Relaxed structures: amorphous SiO2/HfO2 with an oxide layer of 75% Mg and 25% Te

Each slab has the added oxide between SiO2 below and HfO2 above. Learned potentials melted, quenched and relaxed it. DFT then relaxed only its middle, for up to 12 steps.

A slab (Hf24Mg6O106Si24Te2), relaxed in r2SCAN:
162
Lattice="10.5 0 0 0 10.5 0 0 0 29" pbc="T T F"
O 6.974 1.133 5.431
O 4.211 0.313 5.612
O 9.504 0.503 5.621
O 8.792 3.213 5.621
O 1.548 0.157 5.655
Si 8.408 1.641 6.02
O 10.424 8.464 6.149
Si 5.689 0.572 6.282
Si 2.854 0.858 6.327
O 9.564 5.928 6.269
Si 0.152 10.073 6.315
O 3.076 2.492 6.402
O 7.142 5.053 6.548
Si 8.686 4.574 6.566
O 6.045 9.573 6.776
Si 9.586 7.378 7.046
O 8.088 7.968 7.145
O 4.683 4.481 7.165
O 5.433 1.809 7.318
Si 4.251 2.934 7.464
Si 5.97 5.375 7.612
O 8.391 1.663 7.655
O 5.741 6.997 7.691
Si 6.633 8.383 7.689
O 2.651 0.529 7.938
O 0.504 2.255 7.993
O 0.215 10.229 7.95
O 9.149 4.119 8.06
Si 9.465 2.589 8.456
Si 1.196 0.878 8.572
O 10.138 7.206 8.58
O 3.826 2.789 9.004
O 6.43 4.784 9.047
O 6.766 9.087 9.131
Si 9.482 7.482 10.017
O 1.47 0.574 10.105
O 9.57 2.528 10.08
O 8.094 6.615 10.128
O 3.164 5.24 10.164
Si 3.214 3.603 10.292
O 9.077 9.04 10.287
O 5.132 6.932 10.534
Si 7.506 9.356 10.532
O 1.651 3.217 10.59
Mg 6.192 3.836 10.717
O 7.203 0.331 11.009
Si 6.706 6.778 10.965
Si 3.727 6.405 11.122
Si 0.19 2.827 11.216
O 0.06 7.122 11.162
O 2.652 7.598 11.187
O 4.285 3.357 11.465
O 6.941 8.269 11.648
Si 1.564 0.46 11.709
O 7.303 2.821 11.841
Si 1.25 7.871 11.95
O 6.601 5.49 11.987
O 0.376 1.484 12.137
O 1.127 9.46 12.096
Si 7.157 1.343 12.277
O 10.265 3.901 12.348
O 2.932 0.923 12.414
O 3.877 5.996 12.775
O 5.645 1.133 12.964
Mg 3.721 2.713 13.253
O 8.226 0.77 13.355
O 1.25 7.312 13.476
Te 4.555 10.173 13.527
Te 5.663 5.821 13.766
Si 0.29 3.607 13.875
O 1.917 3.764 13.91
O 5.184 4.072 14.24
Mg 2.159 5.721 14.261
Si 9.364 0.854 14.487
O 10.07 2.312 14.541
O 10.197 9.973 14.498
O 10.267 4.917 14.736
O 3.952 1.071 14.816
O 5.717 9.438 14.796
O 7.574 5.019 15.107
O 2.609 9.447 15.095
Hf 0.84 8.517 15.198
Si 9.036 5.444 15.643
O 4.893 6.115 15.83
Si 2.845 0.378 15.863
O 8.48 0.735 15.899
O 1.683 6.681 15.932
O 9.085 7.052 15.991
Mg 7.08 9.757 16.041
O 1.542 1.175 16.143
Mg 6.064 4.386 16.137
O 9.146 4.893 17.223
O 0.704 8.904 17.164
O 3.695 0.247 17.306
O 6.603 2.959 17.509
Hf 4.992 7.081 17.533
O 6.837 8.265 17.462
O 3.36 8.256 17.625
O 6.563 0.387 17.654
Hf 8.395 1.612 17.712
O 3.334 2.828 17.745
O 10.148 2.502 17.784
Hf 1.719 6.951 17.862
Mg 1.466 1.743 17.952
O 6.463 5.666 18.008
Hf 8.4 6.785 18.035
Hf 4.972 1.649 18.115
O 3.666 5.852 18.464
O 10.258 7.2 18.548
O 1.291 5.082 18.568
O 8.819 10.492 18.784
O 1.497 0.107 19.117
Hf 10.138 4.076 19.056
Hf 10.451 9.239 19.063
Hf 3.031 4.115 19.195
Hf 6.724 9.479 19.203
Hf 3.243 9.574 19.162
Hf 6.883 4.173 19.27
O 4.918 0.32 19.593
O 8.329 2.757 19.586
O 8.521 5.338 19.573
O 5.128 8.191 19.563
O 1.414 2.908 19.714
O 5.028 3.152 19.656
O 1.734 8.132 19.695
O 8.283 8.164 19.659
O 3.235 4.072 21.316
O 6.746 4.07 21.319
O 10.242 4.072 21.319
O 3.238 9.32 21.311
O 6.746 9.32 21.313
O 10.241 9.321 21.312
O 3.237 1.543 21.511
O 6.743 1.543 21.508
O 10.239 1.544 21.514
O 3.241 6.792 21.512
O 6.739 6.791 21.508
O 10.238 6.791 21.512
Hf 1.488 2.659 21.803
Hf 4.99 2.657 21.795
Hf 8.491 2.661 21.801
Hf 1.488 7.906 21.794
Hf 4.991 7.907 21.796
Hf 8.49 7.909 21.794
Hf 3.238 0.068 22.898
Hf 6.741 0.072 22.898
Hf 10.239 0.069 22.899
Hf 3.238 5.321 22.903
Hf 6.739 5.323 22.902
Hf 10.239 5.321 22.905
O 1.488 1.214 23.329
O 4.99 1.216 23.321
O 8.489 1.218 23.328
O 1.491 4.025 23.279
O 4.986 4.026 23.267
O 8.494 4.026 23.277
O 1.488 6.468 23.326
O 4.991 6.468 23.329
O 8.485 6.47 23.326
O 1.492 9.272 23.268
O 4.99 9.275 23.267
O 8.492 9.275 23.269

A slab (Hf24Mg6O106Si24Te2), relaxed in r2SCAN:
162
Lattice="10.5 0 0 0 10.5 0 0 0 29" pbc="T T F"
O 3.003 5.303 5.459
O 2.218 7.992 5.492
O 0.328 6.162 5.692
O 0.389 10.054 5.729
O 3.007 0.001 6.022
O 3.948 2.685 6.013
Si 1.937 6.441 5.997
O 8.006 0.011 6.15
O 5.602 4.932 6.239
O 9.13 8.247 6.218
Si 4.059 4.326 6.305
Si 1.809 9.397 6.255
O 8.254 5.712 6.457
Si 9.46 9.825 6.513
Si 9.542 6.713 6.57
Si 3.913 1.186 6.732
O 5.473 0.71 6.888
Si 6.841 5.403 7.237
Si 6.946 0.243 7.394
O 2.064 6.485 7.622
O 3.537 4.511 7.786
O 1.465 8.93 7.817
O 9.767 10.467 8.003
O 6.519 6.773 8.06
O 10.076 6.903 8.097
O 3.166 1.264 8.177
O 7.665 1.368 8.345
O 7.048 4.171 8.292
O 6.835 9.361 8.264
Si 1.074 7.456 8.458
Si 9.141 1.09 9.019
O 1.256 4.133 9.143
Si 6.793 7.977 9.119
Si 2.858 4.225 9.225
O 10.055 2.446 9.255
Si 3.434 1.315 9.759
Si 7.359 4.243 9.922
O 5.327 8.189 9.917
O 3.599 2.945 9.965
O 1.3 7.463 10.022
Si 0.026 3.755 10.217
O 4.664 0.344 10.269
O 8.963 4.408 10.332
O 3.042 5.504 10.293
O 7.951 7.966 10.263
O 9.122 0.325 10.435
O 6.548 5.459 10.533
O 2.102 0.86 10.573
O 6.934 2.86 10.719
Si 1.675 6.228 10.998
Si 5.024 9.394 10.983
O 0.423 5.267 11.271
Mg 4.878 5.587 11.358
O 0.668 2.889 11.503
Si 7.739 8.368 11.837
Si 1.484 1.568 11.894
O 3.747 9.074 11.933
O 6.393 9.327 11.899
Si 9.274 0.431 12.012
Si 7.106 2.649 12.328
O 4.078 4.151 12.4
O 2.128 6.938 12.35
O 8.872 9.429 12.5
O 0.302 0.651 12.606
O 8.225 1.483 12.595
Mg 9.042 5.336 12.616
O 2.804 1.773 12.895
O 5.659 2.029 12.893
O 4.592 6.743 12.885
O 8.059 7.179 12.875
Si 3.408 7.801 12.883
Si 4.183 2.731 13.083
O 7.58 3.977 13.1
Mg 3.772 5.202 14.08
O 0.136 7.535 14.297
Mg 9.004 8.474 14.271
O 2.947 8.206 14.389
O 9.792 4.667 14.511
O 4.043 3.089 14.662
O 2.031 5.619 15.17
O 8.284 2.138 15.27
O 5.111 5.611 15.343
Mg 10.171 1.175 15.417
O 1.122 2.698 15.457
Te 8.358 4.028 15.511
Te 1.506 7.45 15.489
O 8.977 9.881 15.637
O 4.644 0.585 15.745
Mg 6.383 1.523 15.691
Hf 2.926 1.714 15.675
O 1.521 0.163 15.772
O 5.381 8.44 16.24
Si 5.169 6.871 16.318
Hf 1.023 4.336 16.581
O 9.604 3.681 17.011
O 6.12 3.013 17.05
O 3.077 3.649 17.115
O 0.146 6.201 17.068
O 3.779 6.489 17.216
O 6.318 6.126 17.318
O 6.734 0.422 17.406
O 10.091 1.035 17.465
O 3.085 1.118 17.624
Hf 4.894 4.492 17.57
Hf 4.77 10.021 17.557
Hf 8.601 10.037 17.575
Hf 1.353 10.334 17.748
O 2.899 9.043 18.008
O 8.129 8.222 18.183
O 10.496 8.958 18.231
O 1.097 3.488 18.67
Hf 10.106 7.052 18.779
Hf 6.532 2.01 18.917
Hf 9.791 2.436 18.95
O 5.19 8.454 18.928
Hf 6.721 7.118 19.013
Hf 3.363 7.346 19.001
Hf 2.85 2.487 19.064
O 8.067 3.265 19.134
O 4.754 3.277 19.182
O 4.963 0.654 19.377
O 8.393 0.736 19.396
O 4.874 5.905 19.438
O 1.497 6.462 19.387
O 1.4 0.942 19.479
O 8.458 6.055 19.47
O 3.142 1.981 21.093
O 6.639 1.982 21.09
O 10.14 1.984 21.09
O 3.142 7.229 21.077
O 6.646 7.233 21.076
O 10.149 7.23 21.074
O 3.146 4.7 21.276
O 6.644 4.703 21.269
O 10.144 4.702 21.274
O 3.144 9.954 21.281
O 6.642 9.956 21.284
O 10.145 9.956 21.278
Hf 1.394 0.57 21.572
Hf 4.893 0.571 21.577
Hf 8.394 0.571 21.573
Hf 1.395 5.817 21.557
Hf 4.894 5.819 21.555
Hf 8.394 5.82 21.555
Hf 3.144 3.235 22.675
Hf 6.643 3.238 22.67
Hf 10.142 3.236 22.672
Hf 3.143 8.478 22.665
Hf 6.644 8.48 22.666
Hf 10.146 8.479 22.662
O 1.389 1.937 23.047
O 4.895 1.94 23.05
O 8.392 1.942 23.046
O 1.394 7.181 23.032
O 4.897 7.186 23.028
O 8.396 7.187 23.028
O 1.394 4.38 23.09
O 4.895 4.384 23.09
O 8.391 4.386 23.089
O 1.394 9.623 23.094
O 4.89 9.627 23.099
O 8.397 9.628 23.095

A slab (Hf24Mg6O106Si24Te2), relaxed in r2SCAN:
162
Lattice="10.5 0 0 0 10.5 0 0 0 28" pbc="T T F"
O 7.656 1.917 5.239
O 2.867 2.865 5.204
O 5.545 3.432 5.17
O 0.218 3.483 5.166
O 0.972 0.906 5.302
O 0.403 8.743 5.359
O 8.999 10.304 5.359
O 10.279 6.094 5.476
O 8.203 4.44 5.575
Si 1.363 2.436 5.693
Si 7.058 3.302 5.787
Si 9.795 4.607 5.926
O 2.228 7.192 5.889
Si 0.024 10.211 5.88
Si 7.805 0.562 6.104
Si 4.264 2.882 6.05
Si 0.621 7.326 6.099
O 6.435 10.212 6.1
O 4.045 9.175 6.349
O 4.459 1.349 6.579
Si 3.308 7.849 6.898
Si 5.028 10.358 6.882
O 4.31 6.599 7.187
O 1.403 2.57 7.314
O 4.238 3.925 7.307
O 6.815 3.069 7.358
O 10.083 4.404 7.538
O 0.079 10.281 7.518
O 8.265 0.832 7.649
O 2.075 5.135 7.719
O 0.199 7.421 7.684
Si 3.682 5.298 7.941
Si 1.043 3.939 8.114
O 2.537 8.238 8.286
O 5.268 10.115 8.461
Si 9.358 0.05 8.57
Si 6.904 2.879 8.976
Si 9.818 7.609 9.016
O 8.97 9.018 9.031
O 8.728 6.447 9.363
O 4.113 5.569 9.478
O 6.817 1.397 9.628
O 5.586 3.541 9.574
O 8.166 3.754 9.638
O 1.083 3.745 9.68
Si 1.958 8.493 9.767
Si 5.511 0.385 9.883
O 9.761 0.856 9.915
O 0.546 7.669 10.11
O 1.551 10.038 10.094
Si 8.142 5.272 10.335
O 4.234 1.105 10.432
Si 5.115 4.773 10.462
O 3.162 8.035 10.729
O 6.559 5.588 10.771
O 6.114 9.687 10.882
Si 0.48 0.4 10.974
Mg 10.274 3.351 10.956
Mg 2.976 2.377 11.103
O 1.055 1.814 11.459
O 4.076 4.171 11.577
O 9.201 5.125 11.562
O 10.406 10.015 12.205
Si 3.34 7.73 12.285
O 7.822 7.818 12.341
Te 7.326 9.648 12.356
O 2.155 6.649 12.674
Mg 9.53 6.83 12.71
O 4.744 7.143 12.835
O 3.408 2.181 13.052
Mg 6.544 6.281 13.144
O 6.108 4.385 13.151
O 3.23 9.081 13.194
Te 4.406 3.783 13.599
O 6.024 9.579 13.648
Mg 2.912 0.429 13.81
O 0.329 7.862 13.99
O 0.205 1.425 14.203
Si 1.586 6.819 14.197
Hf 10.439 9.91 14.238
O 8.676 6.087 14.405
O 5.428 2.452 14.619
O 0.774 5.447 14.605
Hf 4.744 8.353 14.687
O 8.64 9.968 14.932
O 9.547 3.573 15.034
O 6.261 7.056 14.981
O 2.855 7.136 15.133
Si 9.766 5.153 15.175
O 4.261 0.011 15.257
O 1.671 10.11 15.336
Si 10.382 2.268 15.507
Si 5.097 1.343 15.694
Hf 7.841 7.139 16.276
O 6.446 1.063 16.523
O 1.171 2.647 16.452
O 9.517 1.45 16.666
O 9.476 5.605 16.713
O 4.288 8.45 16.765
O 6.81 8.821 16.793
O 4.068 1.878 16.894
O 4.263 4.979 16.957
O 9.323 8.568 16.96
Hf 2.779 9.931 17.016
Hf 8.128 10.352 17.031
Mg 3.129 6.75 17.155
Hf 2.796 3.617 17.464
O 1.732 5.369 17.494
O 1.837 8.248 17.622
O 6.889 6.442 17.846
O 1.395 0.175 18.239
O 6.611 3.332 18.305
Hf 5.58 5.038 18.448
Hf 5.525 8.687 18.411
Hf 5.624 1.67 18.485
Hf 0.173 1.78 18.454
Hf 0.046 5.055 18.48
Hf 0.132 8.734 18.467
O 4.184 10.256 18.732
O 6.778 10.448 18.718
O 9.421 10.454 18.845
O 1.467 3.281 18.909
O 9.43 3.402 18.903
O 4.389 6.918 18.937
O 4.15 3.349 18.993
O 9.845 6.899 18.999
O 0.149 1.639 20.578
O 5.398 1.638 20.576
O 0.151 5.14 20.579
O 5.401 5.14 20.578
O 0.15 8.639 20.577
O 5.401 8.638 20.578
O 2.872 1.637 20.772
O 8.122 1.636 20.771
O 2.871 5.135 20.773
O 8.123 5.136 20.773
O 2.872 8.634 20.773
O 8.122 8.636 20.773
Hf 3.986 3.385 21.061
Hf 9.237 3.385 21.061
Hf 3.987 6.886 21.062
Hf 9.236 6.887 21.061
Hf 3.985 10.386 21.06
Hf 9.236 10.386 21.06
Hf 1.4 1.635 22.161
Hf 6.649 1.634 22.161
Hf 1.4 5.134 22.163
Hf 6.651 5.134 22.163
Hf 1.4 8.633 22.163
Hf 6.65 8.634 22.161
O 0.104 3.388 22.535
O 5.354 3.388 22.533
O 0.103 6.89 22.537
O 5.353 6.888 22.537
O 0.104 10.388 22.534
O 5.353 10.389 22.534
O 2.546 3.384 22.587
O 7.796 3.384 22.585
O 2.545 6.882 22.586
O 7.795 6.884 22.585
O 2.545 10.384 22.583
O 7.795 10.384 22.584

A slab (Hf24Mg6O106Si24Te2), relaxed in r2SCAN:
162
Lattice="10.5 0 0 0 10.5 0 0 0 29" pbc="T T F"
O 1.528 5.65 5.492
O 10.086 7.745 5.592
O 4.692 8.739 5.633
O 2.846 0.21 5.741
O 2.357 2.89 5.694
O 7.409 8.107 5.68
O 0.362 1.265 5.768
O 3.949 4.829 6.117
O 2.122 8.178 6.112
Si 2.369 4.428 6.247
Si 0.961 7.053 6.174
O 8.904 10.155 6.161
Si 1.901 1.433 6.256
Si 8.849 8.543 6.313
Si 3.306 9.261 6.34
O 8.444 2.309 6.393
O 6.804 4.389 6.406
Si 5.981 8.136 6.444
Si 9.491 1.085 6.613
Si 5.364 5.053 6.887
O 5.612 6.641 6.927
Si 8.04 3.655 7.216
O 9.398 4.539 7.468
O 1.598 4.3 7.703
O 0.579 6.617 7.691
O 6.166 9.104 7.751
O 1.927 1.31 7.888
O 8.875 8.168 7.887
O 3.611 9.394 7.939
O 9.86 1.13 8.2
Si 0.256 5.11 8.206
O 5.057 4.369 8.318
O 7.438 3.297 8.694
Si 4.966 9.235 8.83
Si 0.757 1.27 9.005
O 5.023 0.321 9.237
Si 6.057 3.823 9.449
Si 8.585 8.163 9.494
O 0.897 10.286 9.742
O 0.16 5.215 9.814
O 8.401 6.578 9.937
O 1.02 2.478 10.02
O 5.049 8.294 10.077
O 5.587 2.537 10.275
O 10.305 7.939 10.338
O 7.809 9.166 10.404
Si 4.783 1.16 10.548
O 3.271 4.078 10.529
O 5.869 4.939 10.642
Si 9.823 6.283 10.682
Si 0.984 9.11 10.823
O 3.258 1.494 10.964
Si 2.301 2.846 11.022
O 2.35 8.336 11.105
Si 4.401 4.832 11.437
Mg 6.007 8.978 11.596
O 5.692 0.496 11.725
O 3.904 6.296 11.8
Te 7.41 1.775 12.127
O 9.758 5.842 12.203
O 0.515 9.731 12.236
O 1.699 3.242 12.415
Si 3.246 7.663 12.366
O 9.505 1.523 12.469
O 4.641 3.908 12.773
O 7.243 3.62 12.972
O 4.408 8.627 12.966
Si 10.057 0.146 13.138
Mg 8.041 5.581 13.268
O 2.156 7.276 13.502
Mg 0.407 2.679 13.589
O 7.033 1.065 13.732
Mg 0.661 5.962 13.708
O 8.893 9.701 13.685
O 7.662 7.461 13.797
Si 5.817 3.972 13.891
O 6.089 5.513 14.241
O 0.604 0.764 14.287
O 10.269 7.539 14.443
Si 8.865 8.296 14.543
O 0.353 4.223 14.722
Mg 1.312 8.577 14.848
Mg 4.437 9.149 14.959
O 5.735 3.033 15.171
O 8.574 5.327 15.181
O 9.013 1.672 15.392
Hf 6.839 6.721 15.74
Si 10.342 0.844 15.834
Hf 6.975 1.443 15.783
O 5.693 10.451 15.816
O 2.703 9.104 15.965
O 10.116 9.759 16.024
O 8.256 8.194 16.069
O 5.421 7.923 16.173
Te 9.7 4.244 16.251
O 0.632 1.652 16.94
O 0.232 5.506 17.155
O 7.127 2.697 17.389
O 7.204 5.626 17.447
O 7.613 0.21 17.471
O 4.195 5.149 17.554
O 3.973 0.242 17.712
Hf 5.708 9.51 17.734
Hf 9.128 9.244 17.911
Hf 5.813 4.17 18
Hf 2.497 9.256 17.964
O 0.559 9.861 18.274
O 1.961 7.362 18.495
O 7.188 8.298 18.503
O 4.297 8.252 18.602
O 9.554 7.521 18.828
Hf 0.563 1.309 19.081
O 2.203 2.427 19.096
O 9.355 2.357 19.117
Hf 0.49 6.072 19.106
Hf 3.759 6.364 19.078
Hf 7.587 1.471 19.172
Hf 7.721 6.541 19.241
Hf 3.876 1.437 19.301
O 5.516 2.705 19.315
O 5.832 0.071 19.574
O 5.81 5.474 19.615
O 8.996 10.386 19.631
O 2.223 5.183 19.713
O 9.197 5.185 19.675
O 2.413 10.429 19.736
O 0.489 1.16 21.306
O 3.99 1.158 21.308
O 7.492 1.161 21.308
O 0.492 6.408 21.306
O 3.99 6.408 21.303
O 7.49 6.411 21.305
O 0.494 3.882 21.502
O 3.992 3.882 21.503
O 7.492 3.883 21.501
O 0.496 9.133 21.504
O 3.993 9.132 21.504
O 7.492 9.134 21.502
Hf 2.243 4.997 21.79
Hf 5.742 4.997 21.789
Hf 9.243 4.997 21.788
Hf 2.245 10.247 21.793
Hf 5.743 10.247 21.793
Hf 9.244 10.247 21.791
Hf 0.493 2.41 22.891
Hf 3.993 2.412 22.892
Hf 7.493 2.412 22.891
Hf 0.494 7.66 22.89
Hf 3.992 7.659 22.89
Hf 7.492 7.661 22.89
O 2.241 1.119 23.263
O 5.742 1.119 23.263
O 9.243 1.115 23.263
O 2.243 3.56 23.32
O 5.743 3.559 23.317
O 9.243 3.556 23.314
O 2.245 6.368 23.26
O 5.741 6.367 23.26
O 9.241 6.365 23.26
O 2.243 8.809 23.322
O 5.742 8.808 23.318
O 9.243 8.805 23.314

A slab (Hf24Mg6O106Si24Te2), relaxed in r2SCAN:
162
Lattice="10.5 0 0 0 10.5 0 0 0 29" pbc="T T F"
O 2.196 9.582 5.424
O 3.457 1.497 5.564
O 4.907 9.695 5.583
O 2.229 6.995 5.709
O 3.56 4.339 5.806
O 10.252 8.343 5.94
Si 3.481 10.419 5.995
Si 1.383 8.343 6.143
O 7.583 8.795 6.194
Si 3.714 2.834 6.493
Si 2.72 5.62 6.473
O 10.402 2.577 6.704
Si 6.082 9.27 6.659
O 9.355 0.16 6.779
O 1.267 4.969 6.794
Si 9.071 9.065 6.85
O 5.261 2.635 7.014
O 6.335 0.138 7.474
Si 0.986 3.529 7.468
O 5.471 8.047 7.523
Si 9.438 1.567 7.56
O 2.467 2.821 7.59
O 3.37 10.364 7.635
O 7.912 2.169 7.713
O 3.667 6.087 7.719
O 1.453 8.596 7.749
Si 6.341 1.71 7.83
O 9.073 8.654 8.439
Si 4.519 7.212 8.532
Si 2.511 9.425 8.653
O 0.241 3.894 8.841
O 10.253 1.353 8.954
O 9.43 6.233 9.18
O 3.45 8.221 9.243
O 5.865 2.004 9.349
O 5.428 6.548 9.655
Si 9.031 7.684 9.698
Si 10.489 5.159 9.842
O 1.583 10.118 9.755
O 1.474 5.727 10.243
Si 0.516 0.746 10.269
O 7.594 7.747 10.449
O 10.067 8.181 10.806
Si 5.714 1.865 10.934
Si 6.203 7.074 10.995
O 1.629 1.609 11.141
O 4.312 0.966 11.194
O 9.773 4.705 11.23
O 9.838 0.407 11.355
O 6.923 0.985 11.524
O 3.764 5.194 11.637
O 5.51 3.253 11.714
Si 2.26 5.786 11.677
O 6.392 5.695 11.847
O 5.454 8.143 11.877
Si 2.865 1.02 12.037
O 2.32 7.324 12.146
Mg 5.345 9.958 12.154
Si 5.17 4.72 12.299
Mg 8.635 1.796 12.4
Hf 9.332 9.079 12.372
O 2.812 9.91 12.481
O 1.443 4.842 12.717
Si 10.345 4.478 12.757
O 10.008 2.973 13.125
Si 2.091 8.564 13.139
O 8.298 7.635 13.266
O 0.5 8.903 13.267
O 3.007 1.851 13.387
O 5.619 0.408 13.779
O 5.15 4.811 13.939
O 9.767 5.53 13.851
O 8.419 10.479 13.851
O 7.447 2.378 14.048
Si 7.069 0.852 14.326
Si 8.709 6.606 14.449
O 2.658 8.187 14.601
Mg 4.16 1.291 14.809
Te 0.822 1.521 14.888
Mg 5.761 6.694 14.924
O 7.48 5.749 15.078
Mg 6.999 3.83 15.287
O 6.103 8.464 15.495
O 0.945 10.216 15.489
Te 3.719 4.191 15.644
O 9.363 7.572 15.616
Mg 9.42 9.785 15.675
O 6.799 0.549 15.933
O 5.122 2.86 15.856
O 4.123 10.223 15.945
O 9.774 1.604 16.009
O 2.293 2.051 16.006
Si 5.677 9.776 16.223
O 4.506 5.83 16.252
Hf 2.425 8.956 16.454
O 7.51 3.396 17.383
O 3.423 3.98 17.541
O 0.856 8.203 17.531
O 9.24 9.704 17.61
O 0.518 3.407 17.672
Hf 9.345 7.483 17.66
O 3.784 8.034 17.737
O 5.79 10.101 17.839
O 2.309 10.415 17.933
Hf 6.034 1.922 18.046
Hf 9.37 2.126 18.009
O 7.482 7.801 17.969
Hf 2.246 2.071 18.169
Hf 3.967 6.048 18.303
O 9.325 5.702 18.64
O 7.703 1.031 18.723
O 4.17 1.333 18.726
O 0.384 1.115 18.848
O 5.781 5.7 18.977
O 2.099 5.898 18.962
Hf 7.52 9.443 19.072
Hf 0.594 9.623 19.098
Hf 7.431 4.653 19.197
Hf 4.037 9.704 19.18
Hf 0.619 4.663 19.258
O 6.11 3.114 19.599
O 9.208 3.339 19.66
O 9.39 8.516 19.699
O 2.055 3.196 19.754
O 5.712 8.723 19.791
O 2.307 8.789 19.795
O 0.525 9.795 21.334
O 4.022 9.794 21.333
O 7.524 9.795 21.335
O 0.525 4.547 21.352
O 4.025 4.546 21.353
O 7.527 4.548 21.352
O 0.527 2.024 21.543
O 4.03 2.021 21.542
O 7.529 2.023 21.544
O 0.526 7.269 21.535
O 4.027 7.269 21.536
O 7.526 7.268 21.535
Hf 2.279 3.138 21.838
Hf 5.778 3.138 21.839
Hf 9.277 3.139 21.838
Hf 2.276 8.386 21.818
Hf 5.777 8.386 21.818
Hf 9.277 8.384 21.818
Hf 0.527 0.549 22.921
Hf 4.028 0.547 22.921
Hf 7.528 0.549 22.923
Hf 0.526 5.805 22.931
Hf 4.026 5.806 22.932
Hf 7.526 5.805 22.933
O 2.274 4.513 23.307
O 5.776 4.514 23.307
O 9.275 4.513 23.307
O 2.278 9.76 23.287
O 5.775 9.76 23.285
O 9.279 9.758 23.286
O 2.278 1.699 23.358
O 5.779 1.698 23.36
O 9.278 1.698 23.36
O 2.275 6.955 23.352
O 5.776 6.956 23.354
O 9.276 6.955 23.353

A slab (Hf24Mg6O106Si24Te2), relaxed in r2SCAN:
162
Lattice="10.5 0 0 0 10.5 0 0 0 28" pbc="T T F"
O 2.8 1.732 5.038
O 3.78 4.45 5.132
O 2.109 9.531 5.271
O 5.702 6.305 5.386
O 2.849 6.98 5.463
Si 3.501 2.99 5.821
Si 4.111 5.93 5.782
O 8.087 7.658 5.857
Si 2.239 0.499 5.969
Si 1.842 8.138 6.112
O 0.204 7.961 6.169
O 4.866 2.257 6.311
O 8.111 5.045 6.259
Si 7.133 6.383 6.259
O 0.777 1.049 6.396
O 9.102 10.183 6.374
Si 9.228 8.556 6.626
O 8.94 2.442 6.684
Si 9.775 1.052 6.983
O 2.535 3.349 7.085
O 3.264 0.193 7.25
Si 8.142 3.76 7.284
O 4.159 5.885 7.406
O 6.579 3.515 7.562
O 2.259 8.384 7.681
Si 5.511 2.351 7.785
O 6.653 6.576 7.801
O 4.837 8.443 7.815
Si 3.508 9.333 8.144
Si 5.133 6.892 8.249
O 8.918 8.432 8.217
O 6.283 1.079 8.431
O 9.939 0.973 8.603
Si 2.794 3.078 8.654
O 8.663 4.085 8.795
O 4.367 2.756 8.854
O 1.872 1.844 9.036
O 2.377 4.313 9.622
Si 0.507 1.415 9.728
O 3.277 9.645 9.698
O 4.96 6.746 9.828
Si 8.507 8.647 9.767
Si 6.898 0.835 9.921
O 7.989 10.169 9.929
Si 8.768 3.334 10.214
O 7.597 2.22 10.329
O 7.304 7.716 10.286
O 10.185 2.569 10.488
O 9.773 8.393 10.739
O 1.048 0.298 10.758
Si 5.918 7.303 11.019
Si 2.399 9.92 11.036
O 5.811 0.537 11.062
Si 2.226 4.713 11.204
O 8.493 4.278 11.463
O 0.607 4.795 11.565
O 2.967 5.995 11.725
O 1.731 8.615 11.729
O 5.248 8.563 11.781
O 3.484 0.004 12.071
O 2.791 3.4 12.068
O 6.191 6.149 12.084
Si 0.111 8.55 12.115
Si 5.066 10.12 12.175
O 5.414 3.274 12.716
Hf 7.023 4.567 12.817
Si 0 4.505 13.038
O 10.13 9.8 13.02
O 0.185 7.273 13.093
Te 9.093 1.576 13.186
Si 3.879 3.421 13.248
Mg 2.311 6.862 13.285
O 10.459 2.88 13.355
O 5.592 10.465 13.662
O 9.122 5.106 13.794
O 7.708 2.722 13.858
Mg 5.892 1.848 14.119
O 1.109 5.138 14.069
O 3.729 2.028 14.17
O 3.809 4.607 14.336
O 1.741 0.22 14.509
O 6.56 4.995 14.699
O 9.263 0.959 14.91
Hf 10.243 6.615 15.062
O 3.308 7.142 15.068
O 5.955 7.796 15.137
Hf 0.044 9.831 15.097
Si 2.729 1.241 15.228
O 9.028 8.329 15.23
Hf 5.031 6.072 15.489
Mg 5.243 9.63 15.495
Mg 2.226 4.417 15.557
Mg 8.16 4.363 15.597
O 1.068 8.128 15.576
O 1.824 2.438 15.924
O 5.826 1.877 16.019
O 3.559 0.394 16.384
O 0.988 5.667 16.487
O 8.962 5.971 16.49
Hf 7.536 7.874 16.53
O 3.579 5.374 16.946
Hf 2.322 7.238 16.943
O 0.148 0.086 17.019
O 6.534 9.575 16.96
O 6.37 6.229 17.129
O 7.65 3.566 17.298
Hf 0.97 1.959 17.749
Te 6.601 1.968 17.661
O 10.451 3.562 17.908
O 3.51 8.539 17.864
O 0.623 7.676 18.174
Hf 10.439 5.545 18.293
O 8.493 8.428 18.259
O 2.73 2.568 18.396
O 5.454 3.298 18.454
Hf 3.485 10.359 18.465
Hf 6.842 4.984 18.637
Hf 10.164 9.451 18.711
Hf 3.536 4.369 18.755
Mg 7.091 9.781 18.852
O 1.573 0.327 19.096
O 5.252 0.422 19.105
O 1.858 5.532 19.084
O 8.784 0.383 19.196
O 8.63 5.706 19.187
O 5.078 5.666 19.267
O 3.447 4.444 20.815
O 6.947 4.443 20.817
O 10.447 4.445 20.819
O 3.448 9.692 20.816
O 6.947 9.693 20.817
O 10.446 9.694 20.815
O 3.448 1.72 21.012
O 6.948 1.721 21.013
O 10.447 1.721 21.013
O 3.448 6.971 21.014
O 6.949 6.97 21.013
O 10.449 6.972 21.009
Hf 1.696 0.608 21.298
Hf 5.198 0.607 21.3
Hf 8.696 0.609 21.3
Hf 1.697 5.858 21.301
Hf 5.197 5.858 21.301
Hf 8.698 5.858 21.3
Hf 3.448 3.194 22.399
Hf 6.947 3.195 22.401
Hf 10.448 3.194 22.401
Hf 3.448 8.444 22.4
Hf 6.949 8.443 22.4
Hf 10.448 8.443 22.399
O 1.697 2.047 22.823
O 5.197 2.048 22.825
O 8.698 2.049 22.826
O 1.701 4.488 22.773
O 5.194 4.489 22.774
O 8.694 4.49 22.775
O 1.696 7.298 22.825
O 5.198 7.298 22.825
O 8.7 7.297 22.826
O 1.696 9.738 22.771
O 5.197 9.738 22.773
O 8.696 9.738 22.773
